Relaxed crystal structures

NaMnN2 (I-42d), relaxed in r2SCAN:
{"group": "I-42d", "cell": {"a": 5.072, "c": 7.922}, "sites": [["Na", "4a", 0, 0, 0], ["Mn", "4b", 0, 0, 0.5], ["N", "8d", 0.3616, 0.25, 0.125]]}

MnFe2N (C2221), relaxed in r2SCAN:
{"group": "C222_1", "cell": {"a": 4.843, "b": 7.926, "c": 4.537}, "sites": [["Mn", "4a", 0.3404, 0, 0], ["Fe", "8c", 0.8413, 0.1569, -0.0264], ["N", "4b", 0, 0.3174, 0.25]]}

Fe3N (P6322), relaxed in r2SCAN:
{"group": "P6_322", "cell": {"a": 4.68, "c": 4.298}, "sites": [["Fe", "6g", 0.3225, 0, 0], ["N", "2c", "1/3", "2/3", 0.25]]}

MnFe2N (I4/mmm), relaxed in r2SCAN:
{"group": "I4/mmm", "cell": {"a": 2.935, "c": 10.181}, "sites": [["Mn", "2b", 0, 0, 0.5], ["Fe", "4e", 0, 0, 0.1876], ["N", "2a", 0, 0, 0]]}

MnFe5N2 (C2), relaxed in r2SCAN:
{"group": "C2", "cell": {"a": 8.354, "b": 4.838, "c": 4.29, "beta": 91.3}, "sites": [["Mn", "2a", 0, 0.327, 0], ["Fe", "2b", 0, 0.7685, 0.5], ["Fe", "4c", 0.1755, 0.8501, -0.0079], ["Fe", "4c", 0.8128, 0.1807, 0.4805], ["N", "4c", 0.3514, 0.0181, 0.2588]]}

MgMnN2 (I-42d), relaxed in r2SCAN:
{"group": "I-42d", "cell": {"a": 4.626, "c": 8.605}, "sites": [["Mg", "4a", 0, 0, 0], ["Mn", "4b", 0, 0, 0.5], ["N", "8d", 0.2938, 0.25, 0.125]]}

MnPdN (P4/mmm), relaxed in r2SCAN:
{"group": "P4/mmm", "cell": {"a": 2.84, "c": 4.249}, "sites": [["Mn", "1a", 0, 0, 0], ["N", "1c", 0.5, 0.5, 0], ["Pd", "1d", 0.5, 0.5, 0.5]]}

MnRhN (P4/mmm), relaxed in r2SCAN:
{"group": "P4/mmm", "cell": {"a": 2.847, "c": 4.082}, "sites": [["Mn", "1a", 0, 0, 0], ["N", "1c", 0.5, 0.5, 0], ["Rh", "1d", 0.5, 0.5, 0.5]]}

NaMn3N4 (Pm-3m), relaxed in r2SCAN:
{"group": "Pm-3m", "cell": {"a": 4.207}, "sites": [["Na", "1a", 0, 0, 0], ["Mn", "3c", 0, 0.5, 0.5], ["N", "1b", 0.5, 0.5, 0.5], ["N", "3d", 0.5, 0, 0]]}

Mn2GaN4 (Fd-3m), relaxed in r2SCAN:
{"group": "Fd-3m", "origin": 2, "cell": {"a": 8.183}, "sites": [["Ga", "8a", 0.125, 0.125, 0.125], ["Mn", "16d", 0.5, 0.5, 0.5], ["N", "32e", 0.2601, 0.2601, 0.2601]]}

Mn4Sc3N8 (R-3m), relaxed in r2SCAN:
{"group": "R-3m", "cell": {"a": 6.02, "c": 14.228}, "sites": [["Sc", "9d", 0.5, 0, 0.5], ["Mn", "3b", 0, 0, 0.5], ["Mn", "9e", 0.5, 0, 0], ["N", "6c", 0, 0, 0.2583], ["N", "18h", 0.1821, 0.8179, 0.0813]]}

MnScN2 (I41/amd), relaxed in r2SCAN:
{"group": "I4_1/amd", "origin": 2, "cell": {"a": 6.328, "c": 8.291}, "sites": [["Mn", "8c", 0, 0, 0], ["Sc", "8d", 0, 0, 0.5], ["N", "16h", 0, 0.0017, 0.2395]]}
